Relaxed surfaces of PbSi9O20 (I-4)

Miller indices refer to the conventional cell with roughly a = 11.3 Å, c = 7.4 Å. A slab's termination, or an adsorbate's site, needn't be the most stable one. Unless it was free, the lattice is the bulk crystal's, which may come from another functional.

A (110) slab (40 O, 2 Pb and 18 Si atoms), relaxed in r2SCAN with the first 29 atoms held:
60
Lattice="7.4431 0 0 3.7216 7.893 0 0 0 30.7318" pbc="T T F"
O 10.002 6.192 11.873
O 4.405 0.16 11.964
O 4.658 2.816 12.098
Si 3.64 1.573 12.157
O 6.507 4.625 12.55
Si 9.108 7.118 12.85
O 2.898 1.559 13.596
O 6.279 0.263 13.718
O 8.606 3.492 13.665
Si 7.525 4.684 13.793
O 8.267 6.123 13.807
Si 2.057 2.516 14.591
O 4.886 6.245 15.103
O 6.76 4.491 15.206
Pb 0 0 15.366
O 3.038 3.402 15.526
O 1.164 1.648 15.629
Si 5.778 5.377 16.14
O 4.546 1.77 16.925
Si 3.803 3.209 16.939
O 10.001 7.63 17.014
O 4.884 4.401 17.067
O 6.619 6.334 17.136
Si 5.386 0.775 17.882
O 2.786 3.268 18.182
O 8.379 5.077 18.634
Si 7.361 6.32 18.575
O 8.127 7.733 18.768
O 6.28 1.701 18.858
Pb 4.204 1.03 7.319
O 8.669 6.757 7.265
O 5.962 2.376 7.958
O 7.855 4.379 8.373
Si 8.758 5.671 8.358
O 2.943 0.129 8.934
Si 7.135 2.913 8.873
O 0.959 1.908 8.957
O 9.978 5.765 9.366
Si 1.775 0.784 9.811
O 4.345 7.587 10.331
O 6.613 3.262 10.369
Si 3.564 6.196 10.592
O 4.654 5.022 10.706
O 2.452 1.602 11.057
Si 5.605 3.926 11.42
Si 1.863 3.951 19.314
O 6.25 6.214 19.738
O 0.651 0.188 20.043
O 8.372 2.83 20.003
Si 7.336 1.608 20.08
O 2.82 4.638 20.409
Si 5.451 7.124 20.829
O 6.479 1.721 21.464
O 2.736 0.185 21.635
O 4.613 6.055 21.716
Si 3.624 4.785 21.808
O 4.566 3.436 21.93
Si 5.318 2.147 22.452
O 2.614 4.872 23.042
O 5.074 1.466 23.803

A (110) slab (40 O, 2 Pb and 18 Si atoms), relaxed in r2SCAN with the first 25 atoms held:
60
Lattice="7.4431 0 0 3.7216 7.893 0 0 0 29.4217" pbc="T T F"
O 2.559 1.701 11.477
Si 5.582 3.947 11.931
O 10.002 6.192 12.385
O 4.405 0.16 12.476
O 4.658 2.816 12.61
Si 3.64 1.573 12.669
O 6.507 4.625 13.062
Si 9.108 7.118 13.361
O 2.898 1.559 14.108
O 6.279 0.263 14.23
O 8.606 3.492 14.176
Si 7.525 4.684 14.305
O 8.267 6.123 14.319
Si 2.057 2.516 15.103
O 4.886 6.245 15.615
O 6.76 4.491 15.718
Pb 0 0 15.878
O 3.038 3.402 16.037
O 1.164 1.648 16.14
Si 5.778 5.377 16.652
O 4.546 1.77 17.437
Si 3.803 3.209 17.45
O 10.001 7.63 17.525
O 4.884 4.401 17.579
O 6.619 6.334 17.648
Pb 7.189 7.465 7.442
O 4.253 1.754 7.487
O 9.05 6.141 7.485
Si 4.634 3.122 8.071
O 3.578 4.295 8.202
O 6.177 3.381 8.406
Si 9.677 5.267 8.639
O 8.543 4.272 9.271
O 8.173 1.726 9.494
Si 7.424 3.151 9.518
O 6.441 7.818 9.46
O 10.282 6.21 9.795
Si 1.74 0.757 10.394
O 6.605 3.274 10.889
O 4.654 5.036 11.211
Si 3.643 6.303 11.183
O 4.47 7.682 11.273
Si 5.369 0.759 18.44
O 2.698 3.313 18.585
Si 7.204 6.321 19.149
O 8.256 5.114 19.325
O 8.028 7.733 19.303
O 6.319 1.686 19.42
Si 1.982 4.101 19.783
O 5.876 6.062 20.088
O 8.668 2.863 20.535
O 3.16 5.016 20.456
Si 7.187 2.2 20.707
Si 4.691 5.313 20.954
O 5.071 3.72 21.231
O 6.49 3.514 21.449
O 7.394 0.856 21.605
O 4.509 6.342 22.2
Si 1.022 0.02 22.479
O 2.076 0.607 23.383

A (101) slab (80 O, 4 Pb and 36 Si atoms), relaxed in r2SCAN with the first 48 atoms held:
120
Lattice="8.7264 0 0 -3.1743 17.1617 0 0 0 26.851" pbc="T T F"
O 1.761 5.601 11.191
O 6.774 5.823 11.174
O 0.174 14.181 11.191
O 5.187 14.404 11.174
O 2.837 0.702 11.339
Si 4.455 0.692 11.281
Si 1.578 1.714 11.273
O 3.368 7.734 11.274
O 1.25 9.283 11.339
Si 2.868 9.273 11.281
Si -0.009 10.295 11.273
O 1.781 16.315 11.274
O 0.259 1.059 11.949
O -1.328 9.64 11.949
O 2.035 3.085 11.997
O 0.447 11.665 11.997
Si 1.457 4.543 12.379
Si -0.13 13.124 12.379
O -0.147 4.401 12.537
O -1.734 12.981 12.537
O 5.072 1.393 12.597
Si 7.316 5.407 12.639
O 3.484 9.974 12.597
Si 5.729 13.988 12.639
O 6.096 4.671 13.403
O -0.853 6.696 13.448
O 4.509 13.252 13.403
O -2.44 15.277 13.448
Pb 0 0 13.667
O 2.148 5.058 13.736
Pb -1.587 8.581 13.667
O 0.561 13.639 13.736
Si 5.573 1.021 14.088
O 5.152 8.476 14.093
Si 3.986 9.602 14.088
O 3.565 17.057 14.093
O 6.081 2.396 14.772
Si 5.752 3.98 14.82
O 4.493 10.976 14.772
Si 4.164 12.561 14.82
O 4.354 0.362 14.923
O 2.767 8.943 14.923
O 0.994 0.931 15.179
O 4.193 4.187 15.156
Si 2.776 4.951 15.216
O -0.593 9.511 15.179
O 2.606 12.768 15.156
Si 1.189 13.532 15.216
Pb 1.588 5.108 7.327
O -0.292 6.364 7.256
Pb 0 13.689 7.327
O -1.88 14.945 7.256
O 0.474 3.064 7.5
O -1.113 11.644 7.5
O 5.076 2.468 7.566
O 3.489 11.049 7.566
O 0.433 0.282 7.926
O -1.154 8.863 7.926
Si -1.254 7.296 8.014
Si -2.841 15.877 8.014
Si 0.156 1.862 8.478
Si -1.431 10.443 8.478
O 6.267 6.646 8.825
O 4.68 15.226 8.825
O 7.326 1.742 8.918
O 2.26 6.637 8.908
O 5.739 10.323 8.918
O 0.673 15.218 8.908
Si 5.856 2.435 8.959
Si 4.269 11.016 8.959
O 6.156 3.979 9.432
O 4.569 12.559 9.432
O 1.143 1.995 9.759
O -0.444 10.576 9.759
Si 5.83 5.466 9.915
Si 4.243 14.047 9.915
O 4.982 1.596 10.049
O 3.395 10.177 10.049
O 4.275 5.559 10.259
O 2.688 14.14 10.259
Si 2.892 6.429 10.354
Si 1.305 15.01 10.354
O 2.938 6.453 15.891
O 1.35 15.034 15.891
O 1.783 4.027 16.102
O 6.646 4.496 16.073
O 0.196 12.608 16.102
O 5.059 13.077 16.073
Si 2.702 8.031 16.245
Si 1.115 16.612 16.245
Si 1.4 0.46 16.67
Si -0.187 9.041 16.67
O 1.234 8.308 16.861
O -0.353 16.889 16.861
O -1.189 7.766 17.103
O -2.776 16.347 17.103
O 5.421 0.095 17.213
O 3.834 8.676 17.213
O 1.221 1.794 17.551
Si 1.376 3.447 17.581
Si 7.03 4.056 17.589
O -0.366 10.375 17.551
Si -0.211 12.028 17.581
Si 5.443 12.637 17.589
O -0.128 4.056 17.868
O -1.715 12.637 17.868
O 6.492 2.535 17.956
O 4.904 11.116 17.956
Si 6.5 7.158 18.121
Si 4.913 15.739 18.121
O 6.477 5.578 18.332
O 4.889 14.159 18.332
Si 6.039 0.969 18.457
Si 4.452 9.55 18.457
O 2.448 3.916 18.65
O 0.861 12.497 18.65
O 5.674 8.318 18.796
O 4.087 16.899 18.796
O 5.189 1.128 19.762
O 3.602 9.709 19.762
